Relaxed structures: In0.125Ga0.875Sb/In0.9375Al0.0625As on AlAs0.3125Sb0.6875(001)

Each layer is strained to the substrate's lattice, and an alloy is one quasirandom cell.

Bulk In0.125Ga0.875Sb, strained in its (001) plane (14 Ga, 2 In and 16 Sb atoms), relaxed in r2SCAN+rVV10:
32
Lattice="8.498 0 0 0 8.498 0 0 0 12.601" pbc="T T T"
Ga 0.023 4.266 0.754
Ga 4.23 4.263 0.762
In 0.022 8.488 0.767
Ga 4.222 8.484 0.768
Sb 6.379 4.332 2.272
Sb 2.125 4.25 2.362
Sb 6.284 8.408 2.363
Sb 2.207 0.005 2.454
Ga 2.143 2.149 3.971
In 6.364 2.146 3.959
Ga 6.359 6.347 3.957
Ga 2.139 6.354 3.964
Sb 4.25 6.356 5.534
Sb 8.496 6.371 5.513
Sb 0.085 2.126 5.598
Sb 4.17 2.134 5.619
Ga 0.014 4.269 7.113
Ga 4.237 4.266 7.112
Ga 0.013 8.478 7.113
Ga 4.236 8.475 7.113
Sb 6.359 4.251 8.643
Sb 2.139 4.264 8.662
Sb 2.126 8.484 8.683
Sb 6.372 8.497 8.664
Ga 2.144 2.14 10.212
Ga 6.352 2.139 10.214
Ga 2.143 6.36 10.213
Ga 6.35 6.36 10.214
Sb 0.001 2.209 11.727
Sb 0.011 6.294 11.707
Sb 4.246 2.123 11.814
Sb 4.231 6.375 11.794

Bulk In0.9375Al0.0625As, strained in its (001) plane (In0.9375Al0.0625As), relaxed in r2SCAN+rVV10:
{"group": "P-4m2", "cell": {"a": 8.498, "c": 12.229}, "sites": [["Al", "1c", 0.5, 0.5, 0.5], ["As", "4j", 0, 0.25, 0.3751], ["As", "4j", 0, 0.2511, 0.8727], ["As", "4k", 0.25, 0.5, 0.1251], ["As", "4k", 0.2619, 0.5, 0.6174], ["In", "1a", 0, 0, 0], ["In", "1b", 0.5, 0.5, 0], ["In", "1d", 0, 0, 0.5], ["In", "2g", 0, 0.5, 0.5003], ["In", "2g", 0, 0.5, 0.9996], ["In", "8l", 0.2519, 0.2527, 0.7476]]}

A superlattice of the two layers (1 Al, 24 As, 20 Ga, 27 In and 24 Sb atoms), relaxed in r2SCAN:
96
Lattice="8.498 0 0 0 8.498 0 0 0 37.2515" pbc="T T T"
Ga 0.033 4.264 0.791
Ga 4.219 4.262 0.813
In 0.032 8.491 0.778
Ga 4.212 8.486 0.811
Sb 6.382 4.33 2.296
Sb 2.12 4.248 2.408
Sb 6.291 8.411 2.373
Sb 2.2 0.008 2.488
Ga 2.141 2.148 3.998
In 6.367 2.144 3.97
Ga 6.361 6.35 3.964
Ga 2.137 6.357 3.985
Sb 4.254 6.359 5.54
Sb 8.493 6.372 5.522
Sb 0.082 2.124 5.613
Sb 4.176 2.132 5.629
Ga 0.012 4.27 7.116
Ga 4.24 4.268 7.114
Ga 0.012 8.476 7.117
Ga 4.239 8.474 7.117
Sb 6.361 4.251 8.64
Sb 2.139 4.265 8.656
Sb 2.127 8.482 8.677
Sb 6.373 8.496 8.661
Ga 2.143 2.138 10.197
Ga 6.354 2.138 10.202
Ga 2.143 6.361 10.204
Ga 6.353 6.361 10.204
Sb 0.002 2.207 11.709
Sb 0.01 6.298 11.694
Sb 4.247 2.122 11.789
Sb 4.235 6.374 11.773
Ga 0.023 4.265 13.328
Ga 4.234 4.26 13.331
Ga 4.226 8.485 13.339
In 0.019 8.491 13.354
Sb 6.378 4.321 14.838
Sb 2.13 4.251 14.918
Sb 6.277 8.414 14.941
Sb 2.216 0.004 15.019
In 6.359 2.149 16.544
Ga 2.154 2.154 16.522
Ga 2.146 6.349 16.518
Ga 6.351 6.339 16.513
Sb 8.497 6.368 18.03
Sb 0.106 2.125 18.131
Sb 4.249 6.337 18.08
Sb 4.156 2.152 18.18
In 0.025 4.274 19.86
In 4.225 4.274 19.925
In 0.026 8.469 19.855
In 4.226 8.468 19.862
As 6.391 4.249 21.392
As 2.123 8.485 21.433
As 6.377 8.496 21.37
As 2.107 4.258 21.457
In 6.378 2.118 22.928
In 6.378 6.378 22.923
In 2.12 2.117 22.986
In 2.12 6.378 22.984
As 4.275 2.123 24.5
As 8.471 2.122 24.508
As 4.267 6.374 24.474
As 8.48 6.376 24.482
In 4.279 4.265 26.029
In 8.467 4.265 26.03
In 4.28 8.482 26.027
In 8.467 8.482 26.03
As 2.123 0.001 27.513
As 2.124 4.249 27.52
As 6.374 4.35 27.623
As 6.375 8.396 27.616
In 2.119 2.12 29.045
In 6.378 2.12 29.04
In 2.119 6.378 29.046
Al 6.377 6.378 29.043
As 4.354 6.391 30.46
As 8.391 6.379 30.48
As 4.252 2.109 30.555
As 8.493 2.121 30.575
In 4.275 4.274 32.013
In 8.467 4.274 32.065
In 4.277 8.475 32.073
In 8.469 8.475 32.08
As 2.147 4.262 33.53
As 6.344 4.254 33.605
As 2.127 8.489 33.583
As 6.37 8.496 33.658
In 2.15 2.15 35.095
In 2.149 6.352 35.093
In 6.346 2.149 35.163
In 6.343 6.352 35.17
As 0.02 2.234 36.636
As 0.03 6.271 36.618
As 4.226 2.126 36.735
As 4.21 6.373 36.718
